Relaxed structures from a DFT study of these cases:
- the reaction C4H12NOSi* + H2O → C4H13NOSi + OH* at a full inhibitor layer of bis(dimethylamino)dimethylsilane (bound by SiMe2(NMe2)2 + H* → SiC4H12N* + C2H7N; 1.4 per nm²) on Cu2O(100) with 5.6 bridging OH per nm² (a model of copper's native oxide)
- the reaction C4H12NSi* + H2O → C4H13NOSi + H* at a full inhibitor layer of bis(dimethylamino)dimethylsilane (bound by SiMe2(NMe2)2 + H* → SiC4H12N* + C2H7N; 1.4 per nm²) on Cu2O(100) with 5.6 bridging OH per nm² (a model of copper's native oxide)
- H2O adsorbed on a full inhibitor layer of bis(dimethylamino)dimethylsilane (bound by SiMe2(NMe2)2 + H* → SiC4H12N* + C2H7N; 1.4 per nm²) on Cu2O(100) with 5.6 bridging OH per nm² (a model of copper's native oxide)

They can include metastable forms and reference structures, such as a clean host or a free molecule. Learned potentials proposed many of the starting structures, and made any amorphous part.

A slab (C8Cu64H40N2O41Si2), relaxed in r2SCAN+rVV10 with the first 56 atoms held:
157
Lattice="11.9648 0 0 0 11.9648 0 0 0 27.5" pbc="T T F"
H 2.984 0.804 6.008
H 8.967 0.816 6.012
H 5.975 3.802 6.002
H 11.955 3.81 6.005
H 2.991 6.791 6.003
H 8.97 6.787 6
H 5.982 9.79 6.003
H 11.963 9.783 6.015
O 5.976 2.989 6.521
O 11.957 2.994 6.521
O 2.989 5.976 6.522
O 8.971 5.975 6.521
O 5.98 8.975 6.521
O 11.962 8.967 6.53
O 2.984 11.954 6.526
O 8.966 11.963 6.525
Cu 1.565 0.014 7.71
Cu 4.402 0.014 7.711
Cu 7.549 0.019 7.711
Cu 10.384 0.017 7.71
Cu 1.411 3.013 7.706
Cu 4.558 3.011 7.706
Cu 7.394 3.013 7.707
Cu 10.54 3.014 7.707
Cu 1.57 6.001 7.706
Cu 4.406 5.999 7.708
Cu 7.552 5.999 7.706
Cu 10.388 6.001 7.708
Cu 1.416 8.988 7.714
Cu 4.563 8.997 7.706
Cu 7.397 8.995 7.708
Cu 10.542 8.988 7.713
O 5.975 0.001 8.656
O 2.984 2.989 8.651
O 8.967 2.991 8.653
O 5.98 5.982 8.652
O 11.962 5.983 8.652
O 2.992 8.972 8.655
O 8.968 8.971 8.656
O 11.957 11.963 8.655
Cu 2.983 1.487 9.713
Cu 5.978 1.505 9.71
Cu 8.969 1.488 9.714
Cu 11.959 1.503 9.708
Cu 2.985 4.491 9.708
Cu 5.98 4.481 9.716
Cu 8.97 4.493 9.71
Cu 11.96 4.482 9.714
Cu 2.989 7.469 9.715
Cu 5.978 7.486 9.708
Cu 8.969 7.469 9.718
Cu 11.961 7.485 9.71
Cu 2.986 10.476 9.71
Cu 5.977 10.463 9.717
Cu 8.969 10.476 9.71
Cu 11.958 10.46 9.715
O 8.965 0.001 10.791
O 6 2.992 10.788
O 11.948 2.99 10.785
O 3.016 5.975 10.784
O 9.017 5.976 10.782
O 0.024 8.967 10.802
O 5.9 8.974 10.792
O 2.97 11.959 10.795
Cu 1.488 2.944 11.842
Cu 4.498 2.937 11.843
Cu 4.524 6.03 11.83
Cu 7.526 6.043 11.844
Cu 10.52 5.976 11.84
Cu 7.417 9.016 11.831
Cu 10.466 8.984 11.845
Cu 7.474 0.002 11.872
Cu 7.485 3.005 11.873
Cu 10.476 2.983 11.894
Cu 1.543 5.966 11.872
Cu 1.473 8.926 11.945
Cu 4.438 8.981 11.917
Cu 1.476 11.892 11.864
Cu 4.451 11.95 11.884
Cu 10.47 11.927 11.851
O 5.963 0.011 12.927
O 2.996 2.862 12.897
O 0.045 5.972 12.919
O 6.026 6.114 12.887
O 8.93 9.04 12.869
O 11.954 11.856 12.939
O 8.97 3.008 12.952
O 2.967 8.931 13.031
Cu 0.032 1.58 13.723
Cu 6.008 4.49 13.736
Cu 0.029 4.37 13.825
Cu 3.108 4.452 13.811
Cu 9.005 7.437 13.781
Cu 11.796 7.569 13.816
Cu 9.052 10.602 13.844
Cu 2.806 1.311 13.876
Cu 9.089 1.444 13.9
Cu 5.991 1.591 13.85
Cu 9.104 4.585 13.884
Cu 3.214 7.341 13.928
Cu 6.05 7.661 13.886
Cu 11.817 10.291 13.926
Cu 6.04 10.445 13.922
Cu 2.755 10.494 13.967
O 5.961 3.08 14.918
O 0.186 2.948 15.025
O 3.272 5.847 15.001
O 9.118 6.044 14.995
O 9.18 0.025 15.066
O 11.671 8.883 15.125
O 6.053 9.047 15.123
O 2.515 11.925 15.138
H 1.116 2.981 15.298
H 10.062 0.026 15.49
H 4.094 5.658 15.506
H 9.953 6.182 15.508
H 6.887 9.066 15.61
H 3.219 11.924 15.8
H 0.649 0.115 16.005
H 1.171 6.66 15.972
H 11.73 1.342 16.204
H 7.071 5.849 16.206
O 11.748 0.384 16.36
H 8.708 8.342 16.412
Si 5.898 3.288 16.545
H 0.497 5.129 16.53
Si 11.148 8.545 16.642
H 9.176 10.052 16.587
H 8.306 3.771 16.735
H 3.718 2.135 16.776
C 0.566 6.199 16.755
N 11.194 6.79 16.809
H 5.819 6.945 16.807
N 5.299 4.904 16.886
C 9.372 9.037 16.94
H 5.087 1.028 16.975
H 7.984 2.057 16.993
C 6.298 5.972 16.968
C 4.709 2.024 17.229
C 7.62 3.065 17.214
H 1.377 9.133 17.602
H 1.104 6.311 17.709
H 3.466 4.353 17.771
H 10.395 5.099 17.762
H 3.817 6.079 17.795
H 0.21 10.439 17.849
C 4.263 5.085 17.9
C 10.42 6.186 17.893
H 9.392 6.546 17.879
C 0.337 9.355 17.855
H 6.792 5.998 17.952
H 9.124 9 18.005
H 4.597 2.071 18.314
H 7.674 3.221 18.295
H 4.654 5.002 18.925
H 10.854 6.39 18.885
H 0.155 9 18.874

A slab (C8Cu64H40N2O41Si2), relaxed in r2SCAN+rVV10 with the first 56 atoms held:
157
Lattice="11.9648 0 0 0 11.9648 0 0 0 27.5" pbc="T T F"
H 2.984 0.804 6.008
H 8.967 0.816 6.012
H 5.975 3.802 6.002
H 11.955 3.81 6.005
H 2.991 6.791 6.003
H 8.97 6.787 6
H 5.982 9.79 6.003
H 11.963 9.783 6.015
O 5.976 2.989 6.521
O 11.957 2.994 6.521
O 2.989 5.976 6.522
O 8.971 5.975 6.521
O 5.98 8.975 6.521
O 11.962 8.967 6.53
O 2.984 11.954 6.526
O 8.966 11.963 6.525
Cu 1.565 0.014 7.71
Cu 4.402 0.014 7.711
Cu 7.549 0.019 7.711
Cu 10.384 0.017 7.71
Cu 1.411 3.013 7.706
Cu 4.558 3.011 7.706
Cu 7.394 3.013 7.707
Cu 10.54 3.014 7.707
Cu 1.57 6.001 7.706
Cu 4.406 5.999 7.708
Cu 7.552 5.999 7.706
Cu 10.388 6.001 7.708
Cu 1.416 8.988 7.714
Cu 4.563 8.997 7.706
Cu 7.397 8.995 7.708
Cu 10.542 8.988 7.713
O 5.975 0.001 8.656
O 2.984 2.989 8.651
O 8.967 2.991 8.653
O 5.98 5.982 8.652
O 11.962 5.983 8.652
O 2.992 8.972 8.655
O 8.968 8.971 8.656
O 11.957 11.963 8.655
Cu 2.983 1.487 9.713
Cu 5.978 1.505 9.71
Cu 8.969 1.488 9.714
Cu 11.959 1.503 9.708
Cu 2.985 4.491 9.708
Cu 5.98 4.481 9.716
Cu 8.97 4.493 9.71
Cu 11.96 4.482 9.714
Cu 2.989 7.469 9.715
Cu 5.978 7.486 9.708
Cu 8.969 7.469 9.718
Cu 11.961 7.485 9.71
Cu 2.986 10.476 9.71
Cu 5.977 10.463 9.717
Cu 8.969 10.476 9.71
Cu 11.958 10.46 9.715
O 8.964 0 10.791
O 5.997 2.991 10.793
O 11.881 2.986 10.789
O 3.015 5.977 10.782
O 9.02 5.98 10.787
O 0.046 8.968 10.794
O 5.905 8.973 10.793
O 2.998 11.96 10.792
Cu 1.426 2.947 11.833
Cu 4.473 2.976 11.821
Cu 4.514 6.017 11.841
Cu 7.429 9.005 11.821
Cu 10.485 8.987 11.819
Cu 7.478 0.014 11.872
Cu 7.462 3.039 11.903
Cu 10.404 3.003 11.895
Cu 1.542 5.907 11.868
Cu 10.515 5.926 11.858
Cu 7.531 6.035 11.854
Cu 1.506 8.933 11.916
Cu 4.443 8.967 11.92
Cu 1.519 11.942 11.88
Cu 10.463 11.949 11.857
Cu 4.481 11.955 11.879
O 8.958 9.05 12.839
O 5.982 0.009 12.943
O 2.951 2.918 12.852
O 0.051 5.84 12.924
O 6.022 6.088 12.889
O 0.004 11.911 12.917
O 8.932 3.074 13.005
O 2.97 8.938 13.033
Cu 3.04 1.363 13.826
Cu 3.012 4.478 13.824
Cu 5.931 4.484 13.77
Cu 8.978 7.498 13.82
Cu 11.926 7.46 13.769
Cu 8.935 10.586 13.848
Cu 8.924 1.463 13.894
Cu 11.805 1.5 13.874
Cu 5.937 1.595 13.865
Cu 11.912 4.291 13.913
Cu 9.073 4.674 13.916
Cu 3.133 7.336 13.932
Cu 6.01 7.642 13.873
Cu 11.912 10.345 13.865
Cu 6.003 10.42 13.915
Cu 2.991 10.541 13.933
O 5.824 3.072 14.948
O 3.129 5.861 15.04
O 11.818 8.869 14.951
O 3.033 0.016 15.13
O 8.87 0.018 15.061
O 11.697 2.884 15.081
O 9.062 6.133 15.056
O 5.998 9.019 15.119
H 3.946 5.668 15.544
H 3.899 0.008 15.561
H 9.678 0.024 15.589
H 9.888 6.311 15.554
H 6.84 9.014 15.593
H 0.46 2.728 15.713
H 0.903 6 16.235
H 2.002 1.013 16.268
H 6.836 6.021 16.393
H 8.301 4.153 16.484
Si 5.957 3.321 16.569
H 2.275 7.99 16.619
Si 11.85 8.627 16.574
O 1.601 1.713 16.825
H 8.229 2.415 16.777
H 11.547 4.983 16.82
H 5.428 6.933 16.95
N 11.167 7.055 16.937
H 2.07 9.711 16.934
C 7.761 3.372 17.028
N 5.18 4.839 16.972
C 0.125 5.919 16.999
H 9.789 9.964 16.962
H 5.597 0.975 17.132
C 6.02 6.026 17.122
C 1.655 8.721 17.147
H 11.256 10.935 17.098
H 4.045 1.844 17.17
C 5.105 1.908 17.428
C 10.811 9.967 17.352
H 1.088 1.248 17.491
H 3.372 4.029 17.696
H 3.491 5.784 17.792
H 9.601 5.978 17.834
H 9.38 7.726 17.833
C 4.056 4.852 17.904
C 10.121 6.935 17.949
H 0.62 5.841 17.979
H 7.901 3.548 18.1
H 6.462 6.1 18.128
H 1.754 8.533 18.22
H 10.762 9.9 18.442
H 5.177 1.984 18.516
H 4.381 4.784 18.954
H 10.519 6.976 18.974

A slab (C4Cu64H27NO40Si), relaxed in r2SCAN+rVV10 with the first 56 atoms held:
137
Lattice="11.9648 0 0 0 11.9648 0 0 0 27.5" pbc="T T F"
H 2.984 0.804 6.008
H 8.967 0.816 6.012
H 5.975 3.802 6.002
H 11.955 3.81 6.005
H 2.991 6.791 6.003
H 8.97 6.787 6
H 5.982 9.79 6.003
H 11.963 9.783 6.015
O 5.976 2.989 6.521
O 11.957 2.994 6.521
O 2.989 5.976 6.522
O 8.971 5.975 6.521
O 5.98 8.975 6.521
O 11.962 8.967 6.53
O 2.984 11.954 6.526
O 8.966 11.963 6.525
Cu 1.565 0.014 7.71
Cu 4.402 0.014 7.711
Cu 7.549 0.019 7.711
Cu 10.384 0.017 7.71
Cu 1.411 3.013 7.706
Cu 4.558 3.011 7.706
Cu 7.394 3.013 7.707
Cu 10.54 3.014 7.707
Cu 1.57 6.001 7.706
Cu 4.406 5.999 7.708
Cu 7.552 5.999 7.706
Cu 10.388 6.001 7.708
Cu 1.416 8.988 7.714
Cu 4.563 8.997 7.706
Cu 7.397 8.995 7.708
Cu 10.542 8.988 7.713
O 5.975 0.001 8.656
O 2.984 2.989 8.651
O 8.967 2.991 8.653
O 5.98 5.982 8.652
O 11.962 5.983 8.652
O 2.992 8.972 8.655
O 8.968 8.971 8.656
O 11.957 11.963 8.655
Cu 2.983 1.487 9.713
Cu 5.978 1.505 9.71
Cu 8.969 1.488 9.714
Cu 11.959 1.503 9.708
Cu 2.985 4.491 9.708
Cu 5.98 4.481 9.716
Cu 8.97 4.493 9.71
Cu 11.96 4.482 9.714
Cu 2.989 7.469 9.715
Cu 5.978 7.486 9.708
Cu 8.969 7.469 9.718
Cu 11.961 7.485 9.71
Cu 2.986 10.476 9.71
Cu 5.977 10.463 9.717
Cu 8.969 10.476 9.71
Cu 11.958 10.46 9.715
O 8.966 -0.001 10.791
O 5.987 2.991 10.789
O 11.903 2.989 10.786
O 2.977 5.975 10.787
O 9.019 5.977 10.787
O 0.036 8.97 10.797
O 5.954 8.974 10.792
O 2.989 11.959 10.791
Cu 1.445 2.966 11.834
Cu 4.47 2.981 11.825
Cu 4.489 6.01 11.832
Cu 7.522 6.019 11.842
Cu 7.465 8.985 11.843
Cu 7.482 0.002 11.875
Cu 7.459 2.998 11.887
Cu 10.43 2.983 11.889
Cu 1.506 5.964 11.887
Cu 10.498 5.971 11.876
Cu 1.512 8.924 11.903
Cu 4.482 8.947 11.897
Cu 10.498 8.982 11.857
Cu 1.495 11.942 11.862
Cu 4.48 11.945 11.868
Cu 10.458 11.953 11.866
O 5.98 0.006 12.935
O 2.959 2.938 12.869
O 6.008 6.077 12.868
O 8.977 8.995 12.892
O 11.961 11.937 12.925
O 8.941 2.988 12.97
O 0.017 5.97 12.962
O 3.002 8.879 12.991
Cu 2.958 1.376 13.838
Cu 2.985 4.498 13.839
Cu 5.915 4.475 13.751
Cu 8.992 1.408 13.902
Cu 0.002 1.55 13.87
Cu 5.894 1.59 13.854
Cu 0.022 4.383 13.889
Cu 9.024 4.584 13.875
Cu 9.029 7.431 13.854
Cu 0.021 7.547 13.898
Cu 6.021 7.625 13.861
Cu 0.026 10.367 13.877
Cu 6.022 10.415 13.902
Cu 2.973 10.48 13.885
Cu 8.986 10.548 13.873
Cu 3.114 7.31 13.952
O 5.785 3.071 14.934
O 9.057 6.018 15.049
O 2.894 11.928 15.033
O 11.95 2.96 15.068
O 3.078 5.858 15.08
O 6.034 9.007 15.098
O 11.959 8.965 15.085
O 8.976 11.947 15.082
H 9.899 6.024 15.521
H 0.801 2.953 15.583
H 3.889 5.652 15.594
H 0.811 8.969 15.6
H 6.877 9.007 15.57
H 3.677 11.939 15.597
H 9.799 11.939 15.587
H 6.854 5.864 16.166
Si 5.797 3.275 16.563
H 8.205 3.833 16.661
H 5.593 6.924 16.807
H 3.691 1.996 16.902
H 7.932 2.11 16.913
N 5.154 4.864 16.934
C 6.112 5.971 16.961
H 5.134 0.985 17.079
C 7.553 3.108 17.156
C 4.704 1.965 17.312
H 3.393 4.241 17.911
H 3.667 5.982 17.909
H 6.651 6.029 17.919
C 4.161 5.009 17.995
H 7.644 3.254 18.235
H 4.636 2.038 18.4
H 4.606 4.95 19

A slab (C4Cu64H27NO40Si), relaxed in r2SCAN+rVV10 with the first 56 atoms held:
137
Lattice="11.9648 0 0 0 11.9648 0 0 0 27.5" pbc="T T F"
H 2.984 0.804 6.008
H 8.967 0.816 6.012
H 5.975 3.802 6.002
H 11.955 3.81 6.005
H 2.991 6.791 6.003
H 8.97 6.787 6
H -0.001 9.783 6.015
H 5.982 9.79 6.003
O 5.976 2.989 6.521
O 11.957 2.994 6.521
O 2.989 5.976 6.522
O 8.971 5.975 6.521
O 5.98 8.975 6.521
O 11.962 8.967 6.53
O 2.984 11.954 6.526
O 8.966 11.963 6.525
Cu 1.565 0.014 7.71
Cu 4.402 0.014 7.711
Cu 7.549 0.019 7.712
Cu 10.384 0.017 7.71
Cu 1.411 3.013 7.706
Cu 4.558 3.011 7.706
Cu 7.394 3.013 7.707
Cu 10.54 3.014 7.707
Cu 1.57 6.001 7.706
Cu 4.406 5.999 7.708
Cu 7.552 5.999 7.706
Cu 10.388 6.001 7.708
Cu 1.416 8.988 7.714
Cu 4.563 8.997 7.706
Cu 7.397 8.995 7.708
Cu 10.542 8.988 7.713
O 5.975 0.001 8.656
O 2.984 2.988 8.651
O 8.967 2.99 8.653
O 5.98 5.982 8.652
O 11.962 5.983 8.652
O 2.992 8.972 8.655
O 8.968 8.971 8.656
O 11.957 11.963 8.655
Cu 2.983 1.487 9.714
Cu 5.978 1.505 9.71
Cu 8.969 1.488 9.714
Cu 11.958 1.503 9.708
Cu 2.985 4.491 9.708
Cu 5.98 4.481 9.716
Cu 8.97 4.493 9.71
Cu 11.96 4.482 9.714
Cu 2.989 7.469 9.715
Cu 5.978 7.486 9.708
Cu 8.969 7.469 9.718
Cu 11.961 7.485 9.71
Cu 2.986 10.476 9.71
Cu 5.977 10.464 9.717
Cu 8.969 10.476 9.71
Cu 11.958 10.46 9.715
O 5.986 2.991 10.79
O 11.913 2.99 10.787
O 2.975 5.975 10.788
O 9.016 5.977 10.788
O 0.03 8.97 10.797
O 5.962 8.974 10.794
O 2.984 11.959 10.792
O 8.958 11.963 10.791
Cu 1.451 2.966 11.84
Cu 4.473 2.977 11.831
Cu 4.487 6.014 11.831
Cu 7.52 6.022 11.845
Cu 7.474 0.004 11.878
Cu 7.461 2.998 11.883
Cu 10.437 2.984 11.885
Cu 1.503 5.965 11.887
Cu 10.496 5.977 11.878
Cu 1.511 8.928 11.896
Cu 4.486 8.95 11.895
Cu 7.469 8.986 11.851
Cu 10.496 8.98 11.863
Cu 1.489 11.944 11.861
Cu 4.474 11.949 11.87
Cu 10.45 11.954 11.865
O 5.972 0.011 12.939
O 2.963 2.933 12.877
O 6.004 6.085 12.869
O 8.98 8.993 12.904
O 11.954 11.944 12.923
O 8.946 2.991 12.963
O 0.015 5.975 12.963
O 3.001 8.884 12.983
Cu 2.952 1.372 13.846
Cu 2.983 4.498 13.839
Cu 5.939 4.485 13.757
Cu 8.962 1.413 13.902
Cu 5.923 1.596 13.86
Cu 11.958 1.551 13.873
Cu 0.012 4.388 13.889
Cu 9.003 4.582 13.877
Cu 3.11 7.315 13.944
Cu 9.02 7.427 13.862
Cu 0.016 7.552 13.9
Cu 6.01 7.628 13.869
Cu 0.018 10.376 13.879
Cu 6.005 10.418 13.904
Cu 2.974 10.482 13.885
Cu 8.975 10.552 13.876
O 5.828 3.08 14.938
O 2.89 11.924 15.04
O 11.933 2.963 15.068
O 3.075 5.863 15.074
O 9.029 6.013 15.056
O 6.013 9.012 15.103
O 11.962 8.971 15.084
O 8.939 11.953 15.083
H 9.868 6.013 15.536
H 0.784 2.958 15.585
H 3.887 5.661 15.585
H 0.819 8.975 15.591
H 6.853 9.014 15.581
H 3.672 11.936 15.606
H 9.756 11.953 15.597
H 6.853 5.884 16.217
Si 5.81 3.279 16.569
H 8.21 3.864 16.709
H 5.561 6.925 16.829
H 3.712 1.979 16.872
H 7.951 2.136 16.941
N 5.146 4.86 16.937
C 6.089 5.978 16.993
H 5.164 0.98 17.056
C 7.558 3.127 17.187
C 4.721 1.953 17.295
H 3.371 4.207 17.868
H 3.619 5.951 17.882
C 4.126 4.985 17.975
H 6.602 6.039 17.966
H 7.629 3.263 18.269
H 4.639 2.014 18.383
H 4.546 4.926 18.99

A slab (C8Cu64H40N2O41Si2), relaxed in r2SCAN+rVV10 with the first 56 atoms held:
157
Lattice="11.9648 0 0 0 11.9648 0 0 0 27.5" pbc="T T F"
H 2.984 0.804 6.008
H 8.967 0.816 6.012
H 5.975 3.802 6.002
H 11.955 3.81 6.005
H 2.991 6.791 6.003
H 8.97 6.787 6
H 5.982 9.79 6.003
H 11.963 9.783 6.015
O 5.976 2.989 6.521
O 11.957 2.994 6.521
O 2.989 5.976 6.522
O 8.971 5.975 6.521
O 5.98 8.975 6.521
O 11.962 8.967 6.53
O 2.984 11.954 6.526
O 8.966 11.963 6.525
Cu 1.565 0.014 7.71
Cu 4.402 0.014 7.711
Cu 7.549 0.019 7.711
Cu 10.384 0.017 7.71
Cu 1.411 3.013 7.706
Cu 4.558 3.011 7.706
Cu 7.394 3.013 7.707
Cu 10.54 3.014 7.707
Cu 1.57 6.001 7.706
Cu 4.406 5.999 7.708
Cu 7.552 5.999 7.706
Cu 10.388 6.001 7.708
Cu 1.416 8.988 7.714
Cu 4.563 8.997 7.706
Cu 7.397 8.995 7.708
Cu 10.542 8.988 7.713
O 5.975 0.001 8.656
O 2.984 2.989 8.651
O 8.967 2.991 8.653
O 5.98 5.982 8.652
O 11.962 5.983 8.652
O 2.992 8.972 8.655
O 8.968 8.971 8.656
O 11.957 11.963 8.655
Cu 2.983 1.487 9.713
Cu 5.978 1.505 9.71
Cu 8.969 1.488 9.714
Cu 11.959 1.503 9.708
Cu 2.985 4.491 9.708
Cu 5.98 4.481 9.716
Cu 8.97 4.493 9.71
Cu 11.96 4.482 9.714
Cu 2.989 7.469 9.715
Cu 5.978 7.486 9.708
Cu 8.969 7.469 9.718
Cu 11.961 7.485 9.71
Cu 2.986 10.476 9.71
Cu 5.977 10.463 9.717
Cu 8.969 10.476 9.71
Cu 11.958 10.46 9.715
O 8.968 0.001 10.792
O 6.002 2.991 10.788
O 11.945 2.989 10.785
O 3.016 5.975 10.784
O 9.016 5.977 10.782
O 0.024 8.967 10.802
O 5.9 8.974 10.792
O 2.97 11.959 10.795
Cu 1.485 2.948 11.84
Cu 4.498 2.943 11.84
Cu 4.524 6.031 11.831
Cu 7.526 6.044 11.844
Cu 10.519 5.977 11.84
Cu 7.416 9.014 11.83
Cu 10.466 8.984 11.844
Cu 10.475 11.923 11.85
Cu 7.476 0.004 11.87
Cu 7.485 3.006 11.875
Cu 10.475 2.984 11.896
Cu 1.541 5.966 11.871
Cu 1.472 8.926 11.946
Cu 4.438 8.98 11.918
Cu 1.477 11.89 11.866
Cu 4.451 11.951 11.883
O 5.965 0.014 12.924
O 2.995 2.871 12.893
O 0.044 5.97 12.919
O 6.026 6.117 12.888
O 8.93 9.039 12.866
O 11.955 11.849 12.942
O 8.969 3.013 12.956
O 2.967 8.932 13.032
Cu 0.032 1.575 13.721
Cu 5.998 4.494 13.738
Cu 5.977 1.593 13.848
Cu 0.03 4.367 13.825
Cu 3.106 4.459 13.813
Cu 9.002 7.438 13.782
Cu 11.797 7.563 13.821
Cu 9.056 10.603 13.837
Cu 2.813 1.318 13.87
Cu 9.099 1.449 13.9
Cu 9.095 4.59 13.888
Cu 3.213 7.343 13.931
Cu 6.044 7.669 13.883
Cu 11.819 10.282 13.929
Cu 6.033 10.449 13.922
Cu 2.764 10.499 13.965
O 5.937 3.081 14.918
O 0.188 2.944 15.023
O 3.268 5.851 15.006
O 9.104 6.048 15
O 9.188 0.024 15.059
O 11.672 8.876 15.132
O 6.043 9.053 15.123
O 2.528 11.932 15.134
H 1.119 2.977 15.294
H 10.068 0.023 15.485
H 4.087 5.66 15.513
H 9.938 6.184 15.516
H 6.876 9.068 15.612
H 3.233 11.935 15.793
H 0.659 0.115 16.007
H 1.158 6.66 15.973
H 11.734 1.34 16.204
H 7.057 5.847 16.239
O 11.756 0.382 16.36
H 8.689 8.303 16.432
Si 5.888 3.282 16.546
H 0.481 5.125 16.515
H 9.143 10.02 16.522
Si 11.131 8.538 16.644
H 8.294 3.778 16.72
H 3.716 2.115 16.788
C 0.552 6.192 16.751
N 11.181 6.784 16.811
H 5.794 6.936 16.827
N 5.283 4.892 16.9
C 9.351 9.025 16.924
H 5.093 1.015 16.97
H 7.983 2.061 16.972
C 6.275 5.965 16.993
C 4.711 2.007 17.232
C 7.616 3.066 17.2
H 1.347 9.139 17.628
H 1.09 6.293 17.707
H 3.441 4.331 17.763
H 10.385 5.096 17.771
H 3.79 6.058 17.805
C 4.236 5.063 17.905
C 10.415 6.182 17.903
H 9.387 6.546 17.898
C 0.303 9.352 17.871
H 0.168 10.435 17.868
H 6.757 5.993 17.983
H 9.106 9.037 17.99
H 4.608 2.048 18.318
H 7.678 3.216 18.281
H 4.619 4.971 18.933
H 10.858 6.384 18.889
H 0.114 8.991 18.886

A slab (C8Cu64H40N2O41Si2), relaxed in r2SCAN+rVV10 with the first 56 atoms held:
157
Lattice="11.9648 0 0 0 11.9648 0 0 0 27.5" pbc="T T F"
H 2.984 0.804 6.008
H 8.967 0.816 6.012
H 5.975 3.802 6.002
H 11.955 3.81 6.005
H 2.991 6.791 6.003
H 8.97 6.787 6
H 5.982 9.79 6.003
H 11.963 9.783 6.015
O 5.976 2.989 6.521
O 11.957 2.994 6.521
O 2.989 5.976 6.522
O 8.971 5.975 6.521
O 5.98 8.975 6.521
O 11.962 8.967 6.53
O 2.984 11.954 6.526
O 8.966 11.963 6.525
Cu 1.565 0.014 7.71
Cu 4.402 0.014 7.711
Cu 7.549 0.019 7.711
Cu 10.384 0.017 7.71
Cu 1.411 3.013 7.706
Cu 4.558 3.011 7.706
Cu 7.394 3.013 7.707
Cu 10.54 3.014 7.707
Cu 1.57 6.001 7.706
Cu 4.406 5.999 7.708
Cu 7.552 5.999 7.706
Cu 10.388 6.001 7.708
Cu 1.416 8.988 7.714
Cu 4.563 8.997 7.706
Cu 7.397 8.995 7.708
Cu 10.542 8.988 7.713
O 5.975 0.001 8.656
O 2.984 2.989 8.651
O 8.967 2.991 8.653
O 5.98 5.982 8.652
O 11.962 5.983 8.652
O 2.992 8.972 8.655
O 8.968 8.971 8.656
O 11.957 11.963 8.655
Cu 2.983 1.487 9.713
Cu 5.978 1.505 9.71
Cu 8.969 1.488 9.714
Cu 11.959 1.503 9.708
Cu 2.985 4.491 9.708
Cu 5.98 4.481 9.716
Cu 8.97 4.493 9.71
Cu 11.96 4.482 9.714
Cu 2.989 7.469 9.715
Cu 5.978 7.486 9.708
Cu 8.969 7.469 9.718
Cu 11.961 7.485 9.71
Cu 2.986 10.476 9.71
Cu 5.977 10.463 9.717
Cu 8.969 10.476 9.71
Cu 11.958 10.46 9.715
O 8.962 0.002 10.792
O 6.019 2.992 10.792
O 11.913 2.985 10.788
O 3.009 5.976 10.782
O 8.996 5.98 10.784
O 0.019 8.968 10.796
O 5.933 8.973 10.795
O 2.978 11.959 10.792
Cu 1.463 2.939 11.827
Cu 4.5 2.967 11.824
Cu 10.493 5.934 11.842
Cu 4.51 6.026 11.839
Cu 7.441 9.024 11.85
Cu 10.469 8.994 11.84
Cu 7.468 0.021 11.866
Cu 7.488 3.049 11.902
Cu 10.455 2.993 11.913
Cu 1.526 5.914 11.856
Cu 7.513 6.044 11.856
Cu 1.485 8.918 11.91
Cu 4.457 8.956 11.903
Cu 1.49 11.907 11.87
Cu 4.471 11.958 11.866
Cu 10.449 11.951 11.873
O 5.969 0.034 12.932
O 2.983 2.909 12.86
O 0.025 5.842 12.901
O 6.01 6.106 12.896
O 8.959 9.069 12.888
O 11.953 11.886 12.931
O 8.969 3.081 12.994
O 2.971 8.894 12.996
Cu 2.994 1.355 13.848
Cu 0.13 1.502 13.847
Cu 3.016 4.478 13.816
Cu 5.926 4.496 13.763
Cu 8.975 7.495 13.837
Cu 11.891 7.455 13.765
Cu 8.837 1.489 13.895
Cu 5.932 1.616 13.866
Cu 0.067 4.273 13.862
Cu 9.084 4.658 13.935
Cu 3.112 7.314 13.931
Cu 6.01 7.662 13.878
Cu 11.875 10.318 13.885
Cu 5.983 10.443 13.904
Cu 2.989 10.485 13.911
Cu 8.933 10.61 13.897
O 5.81 3.097 14.953
O 3.096 5.848 15.048
O 11.763 8.838 14.972
O 8.744 0.062 15.055
O 0.212 2.881 15.108
O 9.06 6.115 15.059
O 5.997 9.046 15.115
O 2.956 11.928 15.073
H 1.119 2.913 15.444
H 3.909 5.65 15.566
H 9.876 6.302 15.578
H 6.845 9.059 15.577
H 3.771 11.931 15.59
H 9.453 0.207 15.707
H 0.908 6.022 16.144
H 6.821 5.985 16.237
H 11.109 1.965 16.264
Si 5.835 3.347 16.575
H 8.204 4.035 16.629
Si 11.728 8.584 16.592
H 2.18 8.092 16.716
O 10.572 1.344 16.797
H 11.631 4.919 16.757
H 5.497 6.993 16.837
H 3.796 1.972 16.949
N 5.122 4.919 16.919
C 0.158 5.884 16.928
N 11.13 6.96 16.909
H 9.547 9.71 16.946
H 8.043 2.319 16.982
C 6.042 6.056 17.001
H 1.859 9.793 17.042
H 5.287 1.041 17.147
H 10.899 10.822 17.066
C 7.596 3.299 17.166
C 1.501 8.777 17.234
C 10.561 9.82 17.342
C 4.809 2.003 17.361
H 11.117 1.124 17.556
H 3.337 4.232 17.802
H 3.555 5.98 17.831
C 4.076 5.022 17.932
H 0.686 5.828 17.892
H 9.681 5.773 17.86
H 9.343 7.502 17.888
H 6.537 6.118 17.983
C 10.138 6.762 17.965
H 7.677 3.513 18.236
H 1.578 8.583 18.308
H 4.736 2.098 18.446
H 10.514 9.763 18.432
H 4.472 4.964 18.958
H 10.577 6.822 18.972
